Relaxed structures from a DFT study of an N vacancy near the interface of Al2O3 on GaN(0001)

They can include metastable forms and reference structures, such as a clean host or a free molecule. Learned potentials proposed many of the starting structures, and made any amorphous part.

A reaction's end (Al52Ga75H5N74O79, charge +2), relaxed in r2SCAN:
285
Lattice="11.4785 0 0 -0.4415 11.47 0 -0.3313 -0.3754 23.6772" pbc="T T T"
N 7.856 5.498 0.041
N 0.794 10.09 0.037
N 8.736 2.458 0.108
N 2.525 4.007 0.083
N 10.951 4.788 0.131
N 6.538 0.174 0.23
N 0.335 1.687 0.184
N 4.75 6.266 0.166
N 6.962 8.555 0.152
N 3.905 9.367 0.184
N 1.683 7.063 0.263
N 10.04 7.835 0.293
N 9.154 10.892 0.285
Ga 5.159 1.484 0.66
Ga 2.159 2.188 0.677
Ga 10.471 3.004 0.747
Ga 7.353 3.738 0.662
Ga 4.32 4.469 0.729
Ga 2.545 10.627 0.732
Ga 8.298 0.733 0.841
Ga 1.223 5.242 0.789
Ga 9.567 6.009 0.786
Ga 6.555 6.753 0.762
Ga 3.489 7.578 0.797
Ga 0.336 8.364 0.816
Ga 5.669 9.83 0.815
Ga 10.964 11.337 0.786
Ga 8.68 9.089 0.877
N 5.186 1.442 2.663
N 2.111 2.191 2.662
N 10.5 2.964 2.713
N 7.4 3.729 2.676
N 4.32 4.492 2.706
N 9.604 6.022 2.75
N 6.531 6.79 2.732
N 3.447 7.569 2.747
N 2.54 10.621 2.708
N 10.953 11.376 2.738
N 8.288 0.692 2.776
N 1.229 5.264 2.771
N 0.348 8.34 2.763
N 8.724 9.093 2.807
N 5.651 9.858 2.759
Ga 3.437 0.93 3.328
Ga 0.353 1.693 3.343
Ga 5.648 3.21 3.318
Ga 2.576 3.951 3.293
Ga 10.91 4.74 3.325
Ga 7.833 5.499 3.348
Ga 4.768 6.276 3.339
Ga 1.683 7.081 3.331
Ga 6.508 0.186 3.355
Ga 8.722 2.48 3.358
Ga 10.054 7.809 3.375
Ga 6.957 8.572 3.393
Ga 3.876 9.365 3.357
Ga 0.795 10.12 3.391
Ga 9.178 10.885 3.386
N 6.518 0.182 5.313
N 3.422 0.935 5.301
N 0.348 1.692 5.316
N 8.744 2.468 5.327
N 5.647 3.222 5.292
N 2.563 3.963 5.304
N 10.93 4.741 5.338
N 7.852 5.514 5.313
N 4.761 6.289 5.306
N 1.673 7.06 5.33
N 10.064 7.803 5.339
N 6.969 8.588 5.344
N 3.867 9.355 5.32
N 0.784 10.101 5.346
N 9.187 10.879 5.343
Ga 1.237 5.257 5.594
Ga 8.287 0.674 5.949
Ga 5.188 1.444 5.938
Ga 7.41 3.734 5.941
Ga 4.337 4.503 5.908
Ga 9.602 6.032 5.95
Ga 6.535 6.8 5.936
Ga 3.452 7.572 5.935
Ga 5.638 9.871 5.947
Ga 11.388 -0.09 5.984
Ga 2.1 2.183 5.96
Ga 10.507 2.945 5.965
Ga 0.334 8.326 5.974
Ga 8.743 9.093 5.967
Ga 2.546 10.626 5.963
N -0.074 -0.097 7.947
N 8.292 0.656 7.908
N 5.17 1.451 7.89
N 2.082 2.219 7.931
N 10.526 2.945 7.938
N 7.42 3.74 7.9
N 4.314 4.521 7.86
N 9.61 6.024 7.913
N 6.538 6.82 7.887
N 3.429 7.567 7.892
N 0.347 8.285 7.936
N 8.772 9.082 7.922
N 5.633 9.878 7.898
N 2.527 10.627 7.918
H 1.396 5.313 8.135
Ga 8.708 2.417 8.549
Ga 5.65 3.221 8.506
Ga 4.778 6.307 8.5
Ga 6.981 8.623 8.521
Ga 3.877 9.382 8.543
Ga 6.508 0.196 8.556
Ga 3.43 0.918 8.588
Ga 2.684 3.892 8.599
Ga 7.802 5.535 8.567
Ga 1.724 7.185 8.642
Ga 10.059 7.794 8.609
Ga 0.788 10.093 8.621
Ga 9.193 10.871 8.585
Ga 0.348 1.654 8.656
Ga 10.629 4.665 8.701
N 5.629 3.256 10.424
N 4.784 6.322 10.413
N 6.986 8.669 10.448
N 6.485 0.251 10.498
N 3.395 0.925 10.533
N 8.743 2.45 10.478
N 2.599 3.978 10.507
N 7.816 5.534 10.522
N 10.069 7.748 10.549
N 3.851 9.373 10.475
N 9.217 10.884 10.527
N 0.347 1.627 10.636
N 10.868 4.732 10.579
N 1.698 7.024 10.561
N 0.8 10.009 10.576
Ga 1.224 5.214 11.023
Ga 7.392 3.716 11.06
Ga 4.397 4.564 11.092
Ga 6.513 6.878 11.089
Ga 3.509 7.594 11.108
Ga 8.765 9.113 11.112
Ga 5.632 9.927 11.076
Ga 8.274 0.66 11.188
Ga 5.148 1.519 11.175
Ga 2.123 2.195 11.23
Ga 10.47 2.889 11.194
Ga 2.537 10.607 11.218
Ga 9.515 6.041 11.322
Ga 0.327 8.243 11.286
Ga -0.515 11.255 11.318
H 8.308 0.608 12.719
O 1.09 5.041 12.835
O 6.589 7.397 12.843
O 4.777 1.95 12.934
O 7.315 3.365 12.869
O 4.783 4.787 12.916
O 3.885 7.514 12.896
O 9.079 8.958 12.928
O 5.321 10.012 12.88
O 1.836 2.474 13.042
O 10.389 3.01 13.095
O 9.032 6.129 13.149
O -0.248 10.703 13.098
O 2.548 10.831 13.084
O 0.23 7.846 13.161
Al 8.142 7.679 13.694
Al 5.604 3.305 13.757
Al 0.505 3.607 13.819
Al 5.299 8.405 13.828
Al 8.708 2.908 13.913
Al 4.043 6.073 13.928
Al 0.846 6.385 13.963
Al 4.15 10.918 13.957
Al 10.566 9.203 14.101
Al 1.133 11.128 14.324
Al 2.85 2.396 14.527
O 8.66 1.326 14.748
O -0.275 5.222 14.835
O 2.442 6.189 14.757
Al 9.347 5.741 14.942
O 6.965 8.637 14.861
O 5.545 0.49 15.008
O 4.13 3.595 14.99
O 4.252 9.439 14.98
O 5.088 6.873 15.067
O 9.648 7.632 15.103
O 3.066 0.726 15.192
O 0.43 0.778 15.193
O 6.674 2.982 15.216
O 8.98 4.026 15.195
O 0.703 9.603 15.229
O 9.44 10.255 15.226
Al 10.153 0.512 15.384
O 1.376 3.139 15.357
Al 7.035 1.175 15.6
O 7.533 5.957 15.652
Al 7.958 9.655 15.958
Al 6.504 7.331 16.142
Al 7.457 4.233 16.295
Al 4.513 0.85 16.505
Al 2.441 6.513 16.504
Al 0.632 1.997 16.649
Al -0.136 5.103 16.649
O 7.255 11.108 16.572
Al 4.333 3.969 16.725
Al 4.08 9.179 16.674
O 10.328 1.489 16.835
O 0.744 6.577 16.837
O 2.61 8.229 16.846
Al 0.97 9.057 16.889
O 9.741 5.836 16.958
Al 9.613 7.62 17.041
O 7.965 8.279 17.088
O 6.152 1.461 17.209
O 3.804 2.371 17.267
O 5.913 4.534 17.358
O 3.21 5.215 17.411
O 5.331 8.068 17.358
O 10.753 8.917 17.438
O 0.043 3.595 17.514
O 3.985 10.771 17.469
O 8.499 3.837 17.776
Al 9.534 2.465 18.038
Al 7.136 0.381 18.092
O 1.52 1.407 18.127
O 1.548 9.848 18.468
Al 9.055 5.37 18.706
O 8.488 1.195 18.769
Al 3.277 2.318 18.954
O 9.688 7.222 19.005
Al 5.069 7.685 19.071
Al 10.272 9.329 19.118
Al 1.535 -0.023 19.202
Al 5.882 4.641 19.19
O 5.905 10.804 19.262
O -0.63 11.04 19.304
Al 0.308 3.482 19.388
O 2.134 3.682 19.371
Al 2.918 5.328 19.378
O 4.639 6.016 19.42
O 1.657 6.648 19.442
O 3.743 8.821 19.435
O 8.682 10.134 19.369
Al 4.093 10.661 19.37
O 10.558 2.214 19.496
O 10.699 4.968 19.461
O 3.391 0.607 19.607
Al 9.863 0.515 19.687
O 4.799 3.272 19.66
O 7.523 5.213 19.706
Al 1.938 8.451 19.65
Al -0.206 6.677 19.828
O 6.498 8.1 19.942
Al 7.111 9.694 19.871
O 0.104 8.513 20.083
O 1.578 -0.282 21.139
O 6.726 2.084 21.341
O 0.527 3.624 21.32
O 3.031 5.152 21.308
O 3.978 10.628 21.332
O 9.327 0.639 21.419
Al 5.232 2.939 21.534
O 5.797 4.769 21.534
O 2.033 8.644 21.474
O 3.404 2.291 21.563
O 8.955 3.862 21.586
Al 7.593 5.133 21.638
O 10.783 6.326 21.57
O 7.237 9.763 21.643
Al 3.163 0.461 21.667
O 8.016 6.92 21.731
O 4.829 7.644 21.747
O 10.024 9.267 21.751
Al 0.472 9.592 21.759
Al 8.341 2.136 21.891
Al 2.231 3.648 21.854
Al 10.601 4.524 21.912
Al 6.629 8.072 21.884
Al 4.475 5.899 21.974
Al 3.662 9.005 22
Al 9.622 7.532 22.14
Al 8.761 10.483 22.139
H -0.021 1.287 22.839
H 6.243 -0.231 22.885
H 1.346 6.708 22.918
N 3.092 0.51 23.65
N 5.262 2.863 23.652

A reaction's end (Al52Ga75H5N74O79, charge +2), relaxed in r2SCAN:
285
Lattice="11.4785 0 0 -0.4415 11.47 0 -0.3313 -0.3754 23.6772" pbc="T T T"
N 7.859 5.496 0.037
N 0.794 10.088 0.037
N 8.739 2.458 0.106
N 2.526 4.006 0.076
N 10.953 4.786 0.124
N 6.965 8.555 0.146
N 6.541 0.174 0.225
N 0.337 1.687 0.18
N 4.751 6.265 0.166
N 3.907 9.365 0.184
N 1.685 7.063 0.259
N 10.044 7.834 0.295
N 9.154 10.891 0.28
Ga 5.161 1.482 0.657
Ga 2.159 2.189 0.676
Ga 10.474 3.004 0.748
Ga 7.355 3.736 0.66
Ga 4.319 4.465 0.725
Ga 2.546 10.628 0.725
Ga 8.3 0.733 0.839
Ga 1.225 5.241 0.783
Ga 9.571 6.005 0.784
Ga 6.56 6.752 0.755
Ga 3.488 7.576 0.799
Ga 0.34 8.361 0.818
Ga 5.674 9.831 0.808
Ga 10.964 11.338 0.781
Ga 8.681 9.089 0.872
N 5.189 1.439 2.659
N 2.113 2.193 2.661
N 10.504 2.966 2.713
N 7.402 3.727 2.672
N 4.319 4.486 2.699
N 9.611 6.015 2.745
N 6.54 6.789 2.723
N 2.543 10.624 2.698
N 10.954 11.377 2.732
N 8.291 0.691 2.774
N 1.232 5.263 2.756
N 3.446 7.565 2.754
N 0.354 8.333 2.771
N 8.724 9.094 2.801
N 5.657 9.857 2.751
Ga 3.439 0.933 3.324
Ga 0.356 1.694 3.341
Ga 5.651 3.208 3.313
Ga 2.57 3.958 3.301
Ga 10.925 4.742 3.335
Ga 7.839 5.496 3.344
Ga 4.779 6.266 3.321
Ga 1.682 7.059 3.339
Ga 3.88 9.371 3.339
Ga 6.513 0.185 3.353
Ga 8.727 2.48 3.355
Ga 10.049 7.804 3.361
Ga 6.959 8.571 3.39
Ga 0.799 10.125 3.376
Ga 9.181 10.885 3.385
N 6.525 0.181 5.312
N 3.428 0.933 5.297
N 0.352 1.692 5.314
N 8.748 2.465 5.324
N 5.652 3.217 5.287
N 2.567 3.962 5.295
N 10.935 4.74 5.331
N 7.859 5.51 5.308
N 4.784 6.276 5.283
N 10.05 7.801 5.322
N 6.969 8.586 5.342
N 3.879 9.374 5.299
N 0.788 10.118 5.329
N 9.191 10.876 5.343
N 1.678 7.059 5.364
Ga 1.234 5.222 5.74
Ga 5.193 1.441 5.936
Ga 7.414 3.731 5.939
Ga 4.342 4.496 5.899
Ga 9.606 6.028 5.949
Ga 6.548 6.793 5.936
Ga 3.514 7.588 5.877
Ga 0.3 8.365 5.928
Ga 11.39 -0.084 5.988
Ga 8.292 0.674 5.951
Ga 2.108 2.182 5.954
Ga 10.508 2.945 5.962
Ga 8.74 9.093 5.97
Ga 5.646 9.874 5.951
Ga 2.55 10.627 5.961
N 3.418 7.536 7.845
N 8.296 0.652 7.909
N 5.172 1.443 7.888
N 2.088 2.221 7.926
N 10.535 2.944 7.936
N 7.424 3.735 7.896
N 4.327 4.514 7.853
N 9.605 6.023 7.912
Ga 1.642 6.771 7.875
N 6.539 6.813 7.886
N 0.368 8.24 7.907
N 8.781 9.074 7.926
N 5.619 9.861 7.902
N 2.528 10.618 7.914
N -0.057 -0.123 7.951
Ga 8.719 2.422 8.544
Ga 5.655 3.214 8.502
Ga 4.772 6.306 8.49
Ga 6.983 8.616 8.518
Ga 3.844 9.338 8.534
Ga 6.505 0.185 8.553
Ga 3.431 0.913 8.583
Ga 0.355 1.642 8.646
Ga 2.675 3.914 8.574
Ga 7.811 5.528 8.564
Ga 10.081 7.784 8.611
Ga 0.807 10.033 8.618
Ga 9.201 10.866 8.584
Ga 10.704 4.69 8.661
H 1.619 7.38 9.845
N 5.626 3.261 10.42
N 4.781 6.335 10.409
N 6.987 8.67 10.447
N 6.483 0.255 10.497
N 3.392 0.93 10.53
N 8.742 2.454 10.474
N 2.592 4 10.491
N 7.818 5.535 10.521
N 3.849 9.376 10.47
N 9.216 10.887 10.528
N 0.346 1.634 10.628
N 10.871 4.742 10.562
N 10.079 7.757 10.564
N 0.797 10.005 10.581
N 1.694 7.075 10.813
Ga 1.21 5.213 11.033
Ga 7.391 3.718 11.056
Ga 4.397 4.574 11.082
Ga 6.52 6.878 11.089
Ga 8.759 9.118 11.116
Ga 5.634 9.931 11.067
Ga 8.274 0.666 11.183
Ga 5.145 1.525 11.173
Ga 2.12 2.205 11.219
Ga 10.468 2.9 11.178
Ga 3.551 7.618 11.152
Ga 2.534 10.613 11.216
Ga 9.518 6.041 11.318
Ga -0.516 11.268 11.311
Ga 0.273 8.307 11.406
H 8.307 0.614 12.714
O 1.074 5.051 12.845
O 6.605 7.391 12.845
O 4.768 1.965 12.929
O 7.311 3.369 12.867
O 4.783 4.793 12.907
O 3.915 7.516 12.928
O 9.083 8.965 12.935
O 5.333 9.999 12.876
O 1.834 2.487 13.033
O 10.383 3.014 13.084
O -0.238 10.691 13.091
O 2.557 10.831 13.087
O 9.044 6.13 13.152
O 0.201 7.863 13.248
Al 8.155 7.679 13.699
Al 5.601 3.315 13.751
Al 0.495 3.607 13.817
Al 5.321 8.393 13.838
Al 8.706 2.909 13.905
Al 4.05 6.063 13.946
Al 4.163 10.895 13.949
Al 0.837 6.38 13.994
Al 10.56 9.214 14.134
Al 1.134 11.146 14.327
Al 2.847 2.411 14.519
O 8.647 1.328 14.746
O -0.287 5.213 14.845
O 2.445 6.19 14.762
O 6.969 8.63 14.868
O 5.527 0.492 15
O 4.122 3.618 14.986
Al 9.341 5.736 14.95
O 4.266 9.431 14.985
O 5.098 6.857 15.085
O 9.63 7.634 15.117
O 3.041 0.746 15.2
O 0.41 0.799 15.168
O 6.659 2.984 15.215
O 8.971 4.02 15.195
O 9.435 10.262 15.238
O 0.702 9.639 15.252
Al 10.14 0.521 15.383
O 1.372 3.147 15.353
Al 7.02 1.176 15.594
O 7.536 5.952 15.664
Al 7.953 9.652 15.966
Al 6.508 7.325 16.155
Al 7.451 4.228 16.297
Al 4.496 0.853 16.5
Al 2.44 6.516 16.509
Al 0.63 1.999 16.642
O 7.24 11.106 16.566
Al 4.331 3.976 16.725
Al -0.138 5.099 16.655
Al 4.081 9.178 16.677
O 10.324 1.49 16.836
O 0.742 6.573 16.828
O 2.605 8.234 16.848
Al 0.971 9.074 16.899
O 9.74 5.833 16.966
Al 9.609 7.617 17.051
O 7.96 8.281 17.102
O 6.14 1.459 17.204
O 3.799 2.378 17.265
O 5.91 4.534 17.362
O 3.208 5.219 17.416
O 5.33 8.068 17.364
O 10.754 8.913 17.444
O 0.046 3.592 17.516
O 3.975 10.773 17.465
O 8.495 3.833 17.778
Al 9.527 2.46 18.039
Al 7.125 0.381 18.087
O 1.513 1.403 18.12
O 1.549 9.852 18.477
Al 9.054 5.365 18.708
O 8.481 1.188 18.765
Al 3.283 2.321 18.956
O 9.687 7.22 19.009
Al 5.066 7.684 19.076
Al 10.271 9.327 19.123
Al 1.531 -0.019 19.204
Al 5.882 4.641 19.193
O 5.898 10.801 19.258
O -0.632 11.039 19.307
Al 0.307 3.476 19.387
O 2.135 3.68 19.373
Al 2.917 5.328 19.378
O 4.638 6.015 19.424
O 1.655 6.647 19.439
O 3.741 8.819 19.436
O 8.68 10.132 19.368
Al 4.086 10.661 19.368
O 10.551 2.211 19.495
O 10.699 4.965 19.462
O 3.388 0.61 19.606
Al 9.858 0.511 19.684
O 4.801 3.27 19.66
O 7.523 5.212 19.707
Al 1.936 8.45 19.653
Al -0.206 6.675 19.829
O 6.498 8.098 19.942
Al 7.108 9.694 19.867
O 0.104 8.511 20.086
O 1.576 -0.281 21.14
O 6.727 2.082 21.34
O 0.527 3.617 21.317
O 3.029 5.152 21.307
O 3.975 10.627 21.329
O 9.325 0.638 21.417
Al 5.234 2.937 21.536
O 5.797 4.768 21.533
O 2.033 8.644 21.477
O 3.406 2.291 21.56
O 8.955 3.86 21.582
Al 7.594 5.131 21.639
O 10.785 6.324 21.57
O 7.234 9.764 21.64
Al 3.162 0.462 21.666
O 8.019 6.919 21.73
O 4.828 7.644 21.744
O 10.022 9.266 21.749
Al 2.231 3.645 21.849
Al 0.471 9.592 21.76
Al 8.342 2.135 21.89
Al 10.601 4.521 21.907
Al 6.63 8.071 21.879
Al 4.474 5.899 21.973
Al 3.662 9.005 21.999
Al 9.624 7.53 22.141
Al 8.759 10.482 22.135
H -0.019 1.29 22.836
H 6.247 -0.229 22.88
H 1.349 6.713 22.914
N 3.094 0.511 23.647
N 5.264 2.861 23.648

A reaction's end (Al52Ga75H5N74O79, charge +2), relaxed in HSE06:
285
Lattice="11.4785 0 0 -0.4415 11.47 0 -0.3313 -0.3754 23.6772" pbc="T T T"
N 7.856 5.499 0.046
N 0.793 10.091 0.041
N 8.737 2.457 0.115
N 2.525 4.007 0.083
N 10.952 4.788 0.133
N 6.538 0.174 0.236
N 0.335 1.687 0.19
N 4.748 6.268 0.167
N 6.961 8.557 0.155
N 3.904 9.368 0.183
N 1.681 7.063 0.27
N 10.04 7.835 0.293
N 9.154 10.892 0.283
Ga 5.159 1.484 0.662
Ga 2.158 2.189 0.678
Ga 7.353 3.739 0.662
Ga 4.318 4.471 0.729
Ga 2.545 10.627 0.731
Ga 8.298 0.731 0.843
Ga 10.472 3.004 0.751
Ga 1.224 5.242 0.792
Ga 9.568 6.01 0.784
Ga 6.554 6.754 0.761
Ga 3.487 7.579 0.799
Ga 0.334 8.365 0.818
Ga 5.667 9.831 0.816
Ga 10.963 11.337 0.788
Ga 8.681 9.089 0.875
N 5.185 1.443 2.666
N 2.111 2.192 2.664
N 10.499 2.965 2.716
N 7.4 3.731 2.678
N 4.319 4.494 2.706
N 9.604 6.023 2.749
N 6.53 6.791 2.732
N 3.447 7.57 2.748
N 2.54 10.622 2.708
N 10.953 11.377 2.74
N 8.288 0.692 2.778
N 1.229 5.264 2.776
N 0.347 8.341 2.764
N 8.723 9.094 2.806
N 5.649 9.858 2.761
Ga 3.437 0.931 3.329
Ga 0.353 1.694 3.344
Ga 5.648 3.212 3.318
Ga 2.577 3.951 3.294
Ga 10.907 4.742 3.325
Ga 7.833 5.501 3.347
Ga 4.768 6.277 3.34
Ga 1.683 7.084 3.331
Ga 6.508 0.186 3.355
Ga 8.722 2.48 3.358
Ga 10.053 7.81 3.375
Ga 6.957 8.573 3.392
Ga 3.875 9.366 3.358
Ga 0.795 10.122 3.391
Ga 9.178 10.885 3.387
N 6.518 0.183 5.313
N 3.422 0.937 5.302
N 0.349 1.694 5.317
N 8.745 2.47 5.327
N 5.646 3.224 5.293
N 2.562 3.965 5.304
N 10.931 4.743 5.336
N 7.852 5.517 5.312
N 4.76 6.29 5.307
N 1.673 7.061 5.33
N 10.065 7.804 5.339
N 6.969 8.589 5.343
N 3.867 9.356 5.321
N 0.784 10.102 5.346
N 9.188 10.88 5.344
Ga 1.236 5.258 5.582
Ga 8.288 0.676 5.948
Ga 5.188 1.445 5.937
Ga 7.41 3.737 5.938
Ga 4.336 4.504 5.908
Ga 9.603 6.034 5.949
Ga 6.535 6.801 5.935
Ga 3.452 7.572 5.935
Ga 5.639 9.872 5.945
Ga 11.388 -0.088 5.984
Ga 2.101 2.185 5.96
Ga 10.508 2.947 5.964
Ga 0.334 8.328 5.973
Ga 8.744 9.094 5.965
Ga 2.546 10.627 5.963
N -0.073 -0.093 7.947
N 8.294 0.659 7.906
N 5.171 1.453 7.89
N 2.083 2.22 7.931
N 10.529 2.95 7.937
N 7.422 3.743 7.896
N 4.312 4.522 7.861
N 9.612 6.025 7.912
N 6.537 6.821 7.886
N 3.428 7.567 7.893
N 0.348 8.288 7.936
N 8.773 9.084 7.921
N 5.634 9.88 7.896
N 2.528 10.627 7.918
H 1.364 5.308 8.136
Ga 8.711 2.422 8.541
Ga 5.653 3.224 8.502
Ga 4.778 6.308 8.5
Ga 6.981 8.624 8.518
Ga 3.879 9.383 8.54
Ga 6.51 0.197 8.551
Ga 3.43 0.918 8.586
Ga 2.693 3.883 8.607
Ga 7.804 5.537 8.563
Ga 1.725 7.198 8.647
Ga 10.06 7.796 8.606
Ga 0.788 10.097 8.62
Ga 9.194 10.873 8.582
Ga 0.348 1.658 8.656
Ga 10.636 4.669 8.699
N 5.63 3.261 10.419
N 4.787 6.322 10.414
N 6.989 8.672 10.445
N 6.487 0.251 10.493
N 3.395 0.929 10.532
N 8.746 2.459 10.469
N 2.6 3.982 10.509
N 7.818 5.536 10.518
N 10.071 7.75 10.547
N 3.851 9.376 10.473
N 9.22 10.885 10.524
N 0.347 1.631 10.636
N 10.87 4.736 10.576
N 1.7 7.026 10.562
N 0.803 10.009 10.575
Ga 1.223 5.217 11.025
Ga 7.393 3.719 11.057
Ga 4.4 4.565 11.096
Ga 6.518 6.882 11.085
Ga 3.513 7.595 11.106
Ga 8.768 9.114 11.109
Ga 5.632 9.928 11.073
Ga 8.278 0.669 11.173
Ga 5.152 1.522 11.166
Ga 2.123 2.198 11.234
Ga 10.469 2.895 11.193
Ga 2.539 10.611 11.218
Ga 9.515 6.044 11.319
Ga 0.327 8.244 11.287
Ga -0.512 11.257 11.314
H 8.322 0.637 12.71
O 1.083 5.044 12.836
O 6.598 7.404 12.838
O 4.791 1.948 12.921
O 7.313 3.369 12.865
O 4.771 4.781 12.924
O 3.893 7.513 12.891
O 9.087 8.959 12.925
O 5.32 10.006 12.877
O 1.837 2.481 13.047
O 10.386 3.012 13.092
O 9.034 6.136 13.148
O -0.24 10.703 13.096
O 2.552 10.833 13.087
O 0.234 7.845 13.163
Al 8.149 7.683 13.692
Al 5.599 3.297 13.757
Al 0.5 3.608 13.817
Al 5.307 8.401 13.825
Al 8.699 2.909 13.913
Al 4.047 6.081 13.927
Al 0.844 6.383 13.967
Al 4.153 10.907 13.955
Al 10.571 9.207 14.097
Al 1.132 11.127 14.328
Al 2.835 2.395 14.541
O 8.659 1.326 14.746
O -0.279 5.221 14.832
O 2.446 6.191 14.754
Al 9.341 5.744 14.942
O 6.973 8.636 14.857
O 5.537 0.488 15.004
O 4.13 3.575 14.999
O 4.259 9.434 14.981
O 5.096 6.879 15.06
O 9.642 7.632 15.104
O 3.056 0.729 15.2
O 0.427 0.777 15.195
O 6.679 2.978 15.21
O 8.974 4.031 15.19
O 0.699 9.604 15.232
O 9.445 10.257 15.22
Al 10.151 0.513 15.382
O 1.361 3.138 15.359
Al 7.032 1.17 15.593
O 7.531 5.956 15.665
Al 7.968 9.65 15.949
Al 6.508 7.336 16.138
Al 7.459 4.231 16.295
Al 4.512 0.845 16.503
Al 2.441 6.504 16.503
Al -0.141 5.096 16.644
O 7.259 11.103 16.558
Al 0.628 1.993 16.653
Al 4.336 3.957 16.733
Al 4.079 9.171 16.672
O 10.329 1.489 16.832
O 0.747 6.562 16.83
O 2.605 8.223 16.841
Al 0.967 9.052 16.888
O 9.741 5.832 16.955
Al 9.609 7.614 17.043
O 7.965 8.283 17.085
O 6.154 1.447 17.199
O 3.807 2.361 17.279
O 5.914 4.519 17.364
O 3.215 5.211 17.411
O 5.33 8.061 17.358
O 10.753 8.907 17.441
O 0.038 3.592 17.516
O 3.983 10.764 17.467
O 8.504 3.834 17.775
Al 9.538 2.462 18.036
Al 7.14 0.369 18.079
O 1.512 1.409 18.136
O 1.54 9.843 18.468
Al 9.058 5.362 18.707
O 8.492 1.183 18.757
Al 3.278 2.317 18.965
O 9.687 7.207 19
Al 5.066 7.685 19.072
Al 10.279 9.331 19.118
Al 1.534 -0.026 19.204
Al 5.882 4.639 19.194
O 5.907 10.799 19.255
O -0.632 11.04 19.309
Al 0.307 3.477 19.388
O 2.134 3.681 19.377
Al 2.92 5.326 19.379
O 4.64 6.016 19.42
O 1.656 6.646 19.442
O 3.739 8.819 19.433
O 8.687 10.128 19.382
Al 4.091 10.657 19.366
O 10.552 2.213 19.497
O 10.7 4.963 19.464
O 3.387 0.602 19.606
Al 9.859 0.513 19.688
O 4.797 3.276 19.668
O 7.525 5.203 19.709
Al 1.932 8.449 19.651
Al -0.21 6.672 19.826
O 6.49 8.105 19.948
Al 7.112 9.695 19.875
O 0.099 8.506 20.085
O 1.578 -0.286 21.138
O 0.528 3.624 21.321
O 3.035 5.149 21.308
O 3.975 10.625 21.327
O 9.319 0.639 21.419
O 6.727 2.099 21.351
Al 5.232 2.945 21.541
O 5.797 4.773 21.537
O 2.029 8.645 21.472
O 3.404 2.287 21.561
O 8.956 3.862 21.595
Al 7.593 5.13 21.642
O 10.777 6.323 21.568
O 7.238 9.76 21.645
Al 3.161 0.457 21.666
O 8.013 6.919 21.733
O 4.826 7.645 21.749
O 10.027 9.266 21.756
Al 0.472 9.592 21.762
Al 8.34 2.138 21.9
Al 2.232 3.647 21.851
Al 10.601 4.524 21.912
Al 6.627 8.072 21.886
Al 4.476 5.9 21.976
Al 3.657 9.005 21.997
Al 9.619 7.531 22.14
Al 8.763 10.481 22.136
H -0.022 1.288 22.848
H 6.243 -0.233 22.893
H 1.343 6.708 22.927
N 3.092 0.511 23.652
N 5.26 2.864 23.658
